Relaxed surfaces of Mg3In3Bi (Cmmm)

Miller indices refer to the conventional cell with roughly a = 4.7 Å, b = 30.7 Å, c = 4.7 Å. A slab's termination, or an adsorbate's site, needn't be the most stable one. Unless it was free, the lattice is the bulk crystal's, which may come from another functional.

A (010) slab (2 Bi, 6 In and 6 Mg atoms), relaxed in r2SCAN+rVV10:
14
Lattice="4.5936 0 0 0 4.5865 0 0 0 28.4443" pbc="T T F"
In 0 0 7.172
Bi 2.297 2.293 7.937
Mg 2.297 0 9.935
Mg 0 2.293 9.934
In 0 0 12.025
In 2.297 2.293 12.134
Mg 2.297 0 14.222
Mg 0 2.293 14.222
In 2.297 2.293 16.31
In 0 0 16.419
Mg 2.297 0 18.509
Mg 0 2.293 18.51
Bi 2.297 2.293 20.507
In 0 0 21.272
